Relaxed surfaces of Fe13Ge2 (P-1)

Miller indices refer to the conventional cell with roughly a = 4.7 Å, b = 6.4 Å, c = 6.5 Å, alpha = 66.9°, beta = 81.8°, gamma = 82.2°. A slab's termination, or an adsorbate's site, needn't be the most stable one. Unless it was free, the lattice is the bulk crystal's, which may come from another functional.

A (010) slab (26 Fe and 4 Ge atoms, net moment 63.6 μB), relaxed in RPBE:
30
Lattice="4.7766 0 0 -0.9371 6.4626 0 0 0 24.8087" pbc="T T F"
Ge -0.44 3.345 7.091
Fe 3.055 1.157 7.169
Fe 0.827 5.559 7.172
Fe 0.812 1.431 8.233
Fe 2.057 3.608 8.215
Fe 3.366 5.756 8.237
Fe 3.425 1.866 9.43
Fe -0.053 4.015 9.449
Fe 1.214 6.176 9.468
Fe 4.733 0.078 10.606
Fe 1.242 2.225 10.628
Fe 2.579 4.365 10.59
Fe 2.595 0.475 11.815
Fe 3.806 2.593 11.788
Ge 0.393 4.705 11.803
Ge 0.341 0.876 13.006
Fe 1.704 2.988 13.021
Fe 2.915 5.106 12.994
Fe 2.931 1.216 14.219
Fe 4.268 3.356 14.181
Fe 0.777 5.503 14.203
Fe 3.359 5.867 15.341
Fe 0.787 1.566 15.36
Fe 2.085 3.715 15.378
Fe 3.453 1.973 16.594
Fe -0.078 4.149 16.576
Fe 1.207 6.288 16.572
Fe 4.683 0.022 17.637
Fe 2.455 4.424 17.64
Ge 1.173 2.236 17.718

A (010) slab with H added as an adsorbate (52 Fe, 8 Ge and 1 H atoms, net moment 127.3 μB), relaxed in RPBE with the first 30 atoms held:
61
Lattice="3.8395 6.4626 0 -5.7137 6.4626 0 0 0 24.8087" pbc="T T F"
Ge -0.44 3.345 5.841
Ge -1.377 9.807 5.841
Fe -3.95 5.559 5.922
Fe 0.827 5.559 5.922
Fe -2.659 7.62 5.919
Fe 2.118 7.62 5.919
Fe 0.812 1.431 6.983
Fe -2.72 3.608 6.965
Fe 2.057 3.608 6.965
Fe -1.411 5.756 6.987
Fe 3.366 5.756 6.987
Fe -0.125 7.894 6.983
Fe -1.352 1.866 8.18
Fe -0.053 4.015 8.199
Fe -3.562 6.176 8.218
Fe 1.214 6.176 8.218
Fe -2.289 8.329 8.18
Fe -0.991 10.478 8.199
Fe -2.198 4.365 9.34
Fe 2.579 4.365 9.34
Fe -0.043 0.078 9.356
Fe 1.242 2.225 9.378
Fe -0.98 6.541 9.356
Fe 0.305 8.688 9.378
Fe -0.97 2.593 10.538
Fe -1.908 9.056 10.538
Ge 0.393 4.705 10.553
Fe -3.119 6.937 10.565
Fe 1.657 6.937 10.565
Ge -0.545 11.168 10.553
Fe -1.86 5.107 11.741
Fe 2.917 5.105 11.744
Ge 0.345 0.877 11.752
Fe 1.704 2.989 11.775
Ge -0.594 7.336 11.754
Fe 0.766 9.45 11.769
Fe -0.508 3.357 12.93
Fe -1.446 9.817 12.932
Fe -4 5.502 12.954
Fe 0.782 5.498 12.958
Fe -2.78 7.677 12.968
Fe 1.998 7.675 12.967
Fe 0.786 1.561 14.106
Fe -2.691 3.717 14.126
Fe 2.087 3.708 14.142
Fe -1.416 5.867 14.088
Fe 3.359 5.865 14.097
Fe -0.142 8.026 14.105
Fe -1.32 1.979 15.334
Fe -0.072 4.149 15.327
Fe -3.573 6.29 15.324
Fe 1.204 6.288 15.327
Fe -2.255 8.435 15.338
Fe -1.011 10.608 15.321
Fe -2.313 4.42 16.387
Fe 2.468 4.409 16.446
Fe -1.039 6.487 16.385
Fe 3.746 6.5 16.417
Ge 1.181 2.233 16.456
Ge 0.237 8.694 16.464
H 3.069 5.481 17.596

A (010) slab with H added as an adsorbate (52 Fe, 8 Ge and 1 H atoms, net moment 126.9 μB), relaxed in RPBE with the first 30 atoms held:
61
Lattice="3.8395 6.4626 0 -5.7137 6.4626 0 0 0 24.8087" pbc="T T F"
Ge -0.44 3.345 5.841
Ge -1.377 9.807 5.841
Fe -3.95 5.559 5.922
Fe 0.827 5.559 5.922
Fe -2.659 7.62 5.919
Fe 2.118 7.62 5.919
Fe 0.812 1.431 6.983
Fe -2.72 3.608 6.965
Fe 2.057 3.608 6.965
Fe -1.411 5.756 6.987
Fe 3.366 5.756 6.987
Fe -0.125 7.894 6.983
Fe -1.352 1.866 8.18
Fe -0.053 4.015 8.199
Fe -3.562 6.176 8.218
Fe 1.214 6.176 8.218
Fe -2.289 8.329 8.18
Fe -0.991 10.478 8.199
Fe -2.198 4.365 9.34
Fe 2.579 4.365 9.34
Fe -0.043 0.078 9.356
Fe 1.242 2.225 9.378
Fe -0.98 6.541 9.356
Fe 0.305 8.688 9.378
Fe -0.97 2.593 10.538
Fe -1.908 9.056 10.538
Ge 0.393 4.705 10.553
Fe -3.119 6.937 10.565
Fe 1.657 6.937 10.565
Ge -0.545 11.168 10.553
Fe -1.859 5.102 11.741
Fe 2.918 5.105 11.741
Ge 0.345 0.876 11.757
Fe 1.702 2.99 11.774
Ge -0.594 7.337 11.755
Fe 0.767 9.448 11.767
Fe -0.504 3.359 12.941
Fe -3.996 5.502 12.949
Fe -1.443 9.817 12.927
Fe 0.781 5.503 12.957
Fe -2.781 7.679 12.966
Fe 1.998 7.68 12.967
Fe 0.789 1.574 14.11
Fe -2.692 3.708 14.124
Fe 2.083 3.716 14.135
Fe -1.416 5.866 14.081
Fe 3.365 5.868 14.084
Fe -0.143 8.021 14.111
Fe -1.327 1.965 15.346
Fe -3.564 6.291 15.312
Fe 1.228 6.28 15.316
Fe -2.248 8.437 15.342
Fe -1.003 10.615 15.312
Fe -0.076 4.139 15.362
Fe -2.324 4.397 16.385
Fe 2.5 4.399 16.386
Fe -1.015 6.527 16.363
Fe 3.758 6.48 16.382
Ge 1.202 2.204 16.472
Ge 0.207 8.718 16.486
H -0.753 4.893 16.939

A (010) slab with H added as an adsorbate (52 Fe, 8 Ge and 1 H atoms, net moment 127 μB), relaxed in RPBE with the first 30 atoms held:
61
Lattice="3.8395 6.4626 0 -5.7137 6.4626 0 0 0 24.8087" pbc="T T F"
Ge -0.44 3.345 5.841
Ge -1.377 9.807 5.841
Fe -3.95 5.559 5.922
Fe 0.827 5.559 5.922
Fe -2.659 7.62 5.919
Fe 2.118 7.62 5.919
Fe 0.812 1.431 6.983
Fe -2.72 3.608 6.965
Fe 2.057 3.608 6.965
Fe -1.411 5.756 6.987
Fe 3.366 5.756 6.987
Fe -0.125 7.894 6.983
Fe -1.352 1.866 8.18
Fe -0.053 4.015 8.199
Fe -3.562 6.176 8.218
Fe 1.214 6.176 8.218
Fe -2.289 8.329 8.18
Fe -0.991 10.478 8.199
Fe -2.198 4.365 9.34
Fe 2.579 4.365 9.34
Fe -0.043 0.078 9.356
Fe 1.242 2.225 9.378
Fe -0.98 6.541 9.356
Fe 0.305 8.688 9.378
Fe -0.97 2.593 10.538
Fe -1.908 9.056 10.538
Ge 0.393 4.705 10.553
Fe -3.119 6.937 10.565
Fe 1.657 6.937 10.565
Ge -0.545 11.168 10.553
Fe -1.861 5.105 11.742
Fe 2.917 5.101 11.74
Ge 0.342 0.874 11.753
Fe 1.705 2.987 11.771
Ge -0.595 7.338 11.757
Fe 0.765 9.45 11.77
Fe -0.505 3.352 12.93
Fe -1.442 9.819 12.94
Fe -3.997 5.505 12.955
Fe 0.779 5.501 12.952
Fe -2.781 7.676 12.972
Fe 1.994 7.675 12.968
Fe 0.786 1.56 14.106
Fe -2.687 3.706 14.119
Fe 2.085 3.707 14.131
Fe -1.413 5.865 14.087
Fe 3.354 5.86 14.081
Fe -0.147 8.028 14.112
Fe -0.08 4.147 15.328
Fe -3.565 6.283 15.326
Fe 1.215 6.283 15.325
Fe -2.259 8.428 15.344
Fe -1.011 10.592 15.35
Fe -1.316 1.974 15.361
Fe -2.329 4.407 16.381
Fe 2.447 4.402 16.394
Fe -1.023 6.467 16.386
Fe 3.741 6.476 16.36
Ge 1.164 2.223 16.47
Ge 0.254 8.654 16.474
H -4.188 5.267 16.607

A (010) slab with N added as an adsorbate (52 Fe, 8 Ge and 1 N atoms, net moment 125.5 μB), relaxed in RPBE with the first 30 atoms held:
61
Lattice="3.8395 6.4626 0 -5.7137 6.4626 0 0 0 24.8087" pbc="T T F"
Ge -0.44 3.345 5.841
Ge -1.377 9.807 5.841
Fe -3.95 5.559 5.922
Fe 0.827 5.559 5.922
Fe -2.659 7.62 5.919
Fe 2.118 7.62 5.919
Fe 0.812 1.431 6.983
Fe -2.72 3.608 6.965
Fe 2.057 3.608 6.965
Fe -1.411 5.756 6.987
Fe 3.366 5.756 6.987
Fe -0.125 7.894 6.983
Fe -1.352 1.866 8.18
Fe -0.053 4.015 8.199
Fe -3.562 6.176 8.218
Fe 1.214 6.176 8.218
Fe -2.289 8.329 8.18
Fe -0.991 10.478 8.199
Fe -2.198 4.365 9.34
Fe 2.579 4.365 9.34
Fe -0.043 0.078 9.356
Fe 1.242 2.225 9.378
Fe -0.98 6.541 9.356
Fe 0.305 8.688 9.378
Fe -0.97 2.593 10.538
Fe -1.908 9.056 10.538
Ge 0.393 4.705 10.553
Fe -3.119 6.937 10.565
Fe 1.657 6.937 10.565
Ge -0.545 11.168 10.553
Fe -1.863 5.1 11.737
Fe 2.915 5.104 11.742
Ge 0.339 0.876 11.764
Fe 1.697 2.984 11.768
Ge -0.595 7.333 11.757
Fe 0.763 9.446 11.771
Fe -0.513 3.354 12.935
Fe -3.997 5.506 12.95
Fe 0.783 5.502 12.946
Fe -1.447 9.821 12.94
Fe -2.782 7.692 12.957
Fe 1.994 7.68 12.979
Fe 0.787 1.578 14.125
Fe -2.69 3.703 14.137
Fe 2.068 3.718 14.114
Fe -1.405 5.87 14.064
Fe 3.359 5.865 14.102
Fe -0.155 8.034 14.112
Fe -3.509 6.337 15.221
Fe -0.129 4.168 15.335
Fe 1.215 6.286 15.311
Fe -2.285 8.446 15.35
Fe -1.039 10.576 15.347
Fe -1.306 1.96 15.384
Fe -1.018 6.46 16.337
Fe -2.494 4.449 16.446
Fe 2.38 4.419 16.359
Fe -5.691 6.439 16.42
Ge 1.065 2.285 16.514
Ge 0.299 8.573 16.501
N -4.187 5.311 16.601

A (010) slab with N added as an adsorbate (52 Fe, 8 Ge and 1 N atoms, net moment 125.4 μB), relaxed in RPBE with the first 30 atoms held:
61
Lattice="3.8395 6.4626 0 -5.7137 6.4626 0 0 0 24.8087" pbc="T T F"
Ge -0.44 3.345 5.841
Ge -1.377 9.807 5.841
Fe -3.95 5.559 5.922
Fe 0.827 5.559 5.922
Fe -2.659 7.62 5.919
Fe 2.118 7.62 5.919
Fe 0.812 1.431 6.983
Fe -2.72 3.608 6.965
Fe 2.057 3.608 6.965
Fe -1.411 5.756 6.987
Fe 3.366 5.756 6.987
Fe -0.125 7.894 6.983
Fe -1.352 1.866 8.18
Fe -0.053 4.015 8.199
Fe -3.562 6.176 8.218
Fe 1.214 6.176 8.218
Fe -2.289 8.329 8.18
Fe -0.991 10.478 8.199
Fe -2.198 4.365 9.34
Fe 2.579 4.365 9.34
Fe -0.043 0.078 9.356
Fe 1.242 2.225 9.378
Fe -0.98 6.541 9.356
Fe 0.305 8.688 9.378
Fe -0.97 2.593 10.538
Fe -1.908 9.056 10.538
Ge 0.393 4.705 10.553
Fe -3.119 6.937 10.565
Fe 1.657 6.937 10.565
Ge -0.545 11.168 10.553
Fe -1.859 5.101 11.739
Fe 2.911 5.102 11.739
Ge 0.343 0.871 11.756
Fe 1.697 2.988 11.773
Ge -0.593 7.337 11.759
Fe 0.765 9.448 11.768
Fe -4.001 5.497 12.95
Fe -1.448 9.813 12.924
Fe -0.51 3.36 12.957
Fe 0.78 5.499 12.966
Fe -2.789 7.672 12.962
Fe 1.995 7.682 12.967
Fe 0.774 1.57 14.111
Fe -2.694 3.708 14.118
Fe 2.075 3.702 14.132
Fe -1.423 5.863 14.078
Fe 3.362 5.863 14.078
Fe -0.152 8.026 14.117
Fe -3.59 6.263 15.305
Fe 1.227 6.282 15.291
Fe -2.271 8.409 15.337
Fe -1.02 10.576 15.297
Fe -1.347 1.959 15.352
Fe -0.086 4.15 15.496
Fe -1.008 6.492 16.34
Fe -2.522 4.32 16.424
Fe 2.502 4.356 16.369
Fe 3.736 6.462 16.364
Ge 1.204 2.155 16.483
Ge 0.13 8.643 16.543
N -0.946 4.854 17.002

A (010) slab (52 Fe and 8 Ge atoms, net moment 127.5 μB), relaxed in RPBE with the first 30 atoms held:
60
Lattice="3.8395 6.4626 0 -5.7137 6.4626 0 0 0 24.8087" pbc="T T F"
Ge -0.44 3.345 5.841
Ge -1.377 9.807 5.841
Fe -3.95 5.559 5.922
Fe 0.827 5.559 5.922
Fe -2.659 7.62 5.919
Fe 2.118 7.62 5.919
Fe 0.812 1.431 6.983
Fe -2.72 3.608 6.965
Fe 2.057 3.608 6.965
Fe -1.411 5.756 6.987
Fe 3.366 5.756 6.987
Fe -0.125 7.894 6.983
Fe -1.352 1.866 8.18
Fe -0.053 4.015 8.199
Fe -3.562 6.176 8.218
Fe 1.214 6.176 8.218
Fe -2.289 8.329 8.18
Fe -0.991 10.478 8.199
Fe -2.198 4.365 9.34
Fe 2.579 4.365 9.34
Fe -0.043 0.078 9.356
Fe 1.242 2.225 9.378
Fe -0.98 6.541 9.356
Fe 0.305 8.688 9.378
Fe -0.97 2.593 10.538
Fe -1.908 9.056 10.538
Ge 0.393 4.705 10.553
Fe -3.119 6.937 10.565
Fe 1.657 6.937 10.565
Ge -0.545 11.168 10.553
Fe -1.861 5.104 11.742
Fe 2.915 5.105 11.742
Ge 0.342 0.874 11.755
Fe 1.702 2.987 11.772
Ge -0.595 7.337 11.755
Fe 0.765 9.449 11.771
Fe -0.509 3.352 12.931
Fe -1.447 9.816 12.931
Fe -4 5.499 12.952
Fe 0.776 5.5 12.953
Fe -2.783 7.675 12.968
Fe 1.994 7.675 12.967
Fe 0.787 1.56 14.108
Fe -2.695 3.71 14.13
Fe 2.082 3.71 14.13
Fe -1.42 5.862 14.091
Fe 3.357 5.862 14.09
Fe -0.151 8.024 14.108
Fe -1.325 1.969 15.341
Fe -0.081 4.145 15.329
Fe -3.571 6.283 15.323
Fe 1.207 6.283 15.319
Fe -2.261 8.429 15.343
Fe -1.019 10.607 15.326
Fe -2.324 4.421 16.393
Fe 2.455 4.421 16.391
Fe -1.031 6.478 16.388
Fe 3.745 6.479 16.39
Ge 1.175 2.23 16.465
Ge 0.232 8.695 16.465
